Relaxed point defects in HfMoC2 (R3m)

Each is one defect in a periodic cell, named by the atoms that it adds and removes. Nearby atoms may have rearranged, and its site needn't be the most stable one. Unless it was free, the lattice is the bulk crystal's, which may come from another functional.

One C vacancy (C29Hf15Mo15, net moment 1.9 μB), relaxed in r2SCAN:
59
Lattice="-4.6728 8.0936 0 7.788 -0.8993 -5.4311 -7.788 -0.8993 -5.4311" pbc="T T T"
Hf -1.559 0.901 -10.854
C 0.002 -0.007 -9.331
C -1.56 2.702 -9.332
C -3.121 5.395 -9.334
Mo -4.668 0.912 -7.987
Mo -1.555 0.9 -7.988
Mo 1.545 0.892 -7.989
Mo -6.23 3.599 -7.993
Mo -3.115 3.599 -7.991
Mo 0 3.598 -7.987
Mo -7.777 6.289 -7.99
Mo -4.674 6.294 -7.985
Mo -1.569 6.287 -7.991
C -3.106 -0.006 -6.753
C 3.105 -0.006 -6.752
C -7.792 2.698 -6.756
C -4.675 2.711 -6.751
C -1.553 2.701 -6.75
C -6.227 0.011 -6.749
C -0.002 -0.004 -6.736
C 1.548 2.688 -6.744
C -9.332 5.392 -6.746
C -6.227 5.395 -6.739
C -3.12 5.395 -6.738
C -0.013 5.393 -6.744
Hf -1.601 -0.876 -5.441
Hf 1.602 -0.874 -5.441
Hf -6.24 1.789 -5.424
Hf -3.112 1.801 -5.424
Hf 0.003 1.794 -5.418
Hf 3.119 1.811 -5.428
Hf -4.675 4.448 -5.44
Hf -7.783 4.5 -5.419
Hf -1.561 4.502 -5.419
Hf 1.567 4.502 -5.444
Hf -9.357 7.191 -5.429
Hf 0.012 7.192 -5.429
C -4.678 0.896 -3.904
C -1.567 0.893 -3.908
C 1.566 0.896 -3.907
C 4.676 0.902 -3.901
C -6.226 3.596 -3.907
C -3.125 3.593 -3.908
C 0.004 3.601 -3.902
C 3.118 3.602 -3.906
C -7.788 6.299 -3.91
C -1.558 6.302 -3.909
C 1.565 6.295 -3.903
Mo -3.112 1.8 -2.557
Mo 0.001 1.8 -2.558
Mo -1.557 4.497 -2.558
Mo -4.675 4.427 -2.535
Mo -6.292 7.227 -2.537
Mo -3.053 7.229 -2.537
C -4.673 6.294 -1.434
C -1.558 0.911 -1.315
C -3.106 3.591 -1.314
Hf -3.125 5.403 -0.013
Hf -4.674 8.077 -0.013
